Relaxed structures: In0.875Ga0.125As/AlSb on GaSb(110)

Each layer is strained to the substrate's lattice, and an alloy is one quasirandom cell.

A superlattice of the two layers (Al32As32Ga4In28Sb32), relaxed in r2SCAN:
128
Lattice="8.6394 0 0 0 12.218 0 0 0 34.4607" pbc="T T T"
As 2.167 4.454 1.033
As 6.48 4.464 1.016
In 4.321 5.994 1.042
As 2.164 10.598 0.983
As 6.482 10.594 1.021
In 0.003 12.12 1.038
In 0.006 6.001 1.081
In 4.323 12.12 1.092
In 2.184 9.081 3.146
As -0.001 1.401 3.198
In 2.183 2.901 3.197
In 6.463 2.895 3.158
As 4.322 7.536 3.17
As 0.004 7.578 3.198
In 6.461 9.077 3.198
As 4.329 1.318 3.327
As 2.16 4.524 5.292
As 6.481 4.484 5.263
In 4.341 6.029 5.322
In 8.619 6.037 5.328
As 2.257 10.669 5.269
Ga 4.331 12.072 5.347
In 8.62 12.066 5.328
As 6.379 10.587 5.398
As 4.317 1.343 7.338
As 0.001 1.428 7.424
In 2.178 2.922 7.382
In 6.46 2.913 7.373
As 4.416 7.626 7.428
As 8.533 7.657 7.417
In 2.173 9.074 7.377
Ga 6.453 9.084 7.403
As 6.475 10.511 9.438
As 2.166 4.486 9.512
As 6.468 4.454 9.518
In 4.336 6.014 9.529
In 8.617 6.025 9.527
As 2.155 10.591 9.522
In 4.334 12.074 9.534
In 8.617 12.077 9.533
As 8.63 1.399 11.678
In 2.177 2.914 11.655
In 6.461 2.906 11.656
As 4.318 7.531 11.678
As -0.001 7.564 11.684
In 2.177 9.072 11.663
In 6.46 9.068 11.659
As 4.33 1.318 11.761
As 2.157 4.511 13.764
As 6.479 4.482 13.761
In 4.335 6.017 13.832
In 8.62 6.026 13.822
As 6.379 10.598 13.838
As 2.256 10.678 13.76
Ga 4.33 12.078 13.798
In 8.621 12.075 13.824
As 4.316 1.344 15.808
Ga 6.451 9.106 15.841
As 0.001 1.433 15.94
In 2.18 2.929 15.859
In 6.457 2.92 15.869
As 4.415 7.643 15.93
As 8.535 7.681 15.9
In 2.176 9.101 15.871
Al 4.334 0.079 17.918
Al 8.611 6.27 17.925
Al 8.618 0.085 17.974
Sb 2.16 4.739 18.02
Al 4.343 6.262 17.964
Sb 6.477 10.718 17.974
Sb 6.475 4.69 18.059
Sb 2.156 10.801 18.098
Sb 4.323 1.623 20.122
Sb 8.635 1.623 20.165
Al 2.158 3.18 20.186
Al 6.479 3.17 20.233
Sb 4.32 7.729 20.194
Sb 8.637 7.719 20.177
Al 6.481 9.267 20.208
Al 2.157 9.263 20.252
Al 4.317 0.123 22.343
Al 0.003 0.121 22.37
Sb 2.161 4.663 22.399
Sb 6.478 4.675 22.421
Al 0.003 6.209 22.372
Al 4.317 6.211 22.381
Sb 2.16 10.795 22.42
Sb 6.48 10.8 22.384
Sb 0.001 1.622 24.57
Sb 4.321 1.617 24.558
Al 2.163 3.16 24.596
Al 6.479 3.16 24.605
Sb 0.001 7.732 24.561
Sb 4.321 7.733 24.567
Al 2.162 9.275 24.602
Al 6.48 9.277 24.578
Al 0.001 0.106 26.756
Al 4.323 0.107 26.756
Sb 2.163 4.676 26.787
Sb 6.481 4.677 26.792
Al 0.001 6.219 26.756
Al 4.322 6.219 26.756
Sb 2.162 10.786 26.792
Sb 6.481 10.781 26.781
Sb 0.002 1.622 28.942
Sb 0.003 7.733 28.945
Sb 4.322 7.734 28.941
Sb 4.323 1.618 28.952
Al 2.164 3.162 28.986
Al 6.481 3.162 28.986
Al 2.163 9.274 28.986
Al 6.482 9.275 28.986
Al 0.002 0.104 31.123
Al 4.324 0.105 31.146
Al 0.002 6.214 31.128
Al 4.323 6.216 31.121
Sb 2.164 4.672 31.189
Sb 6.481 4.673 31.184
Sb 2.162 10.781 31.185
Sb 6.483 10.776 31.197
Sb 0.002 1.635 33.289
Sb 4.324 1.632 33.327
Sb 0.003 7.725 33.312
Sb 4.323 7.734 33.296
Al 2.163 3.167 33.406
Al 6.483 3.169 33.398
Al 2.161 9.267 33.392
Al 6.484 9.268 33.416
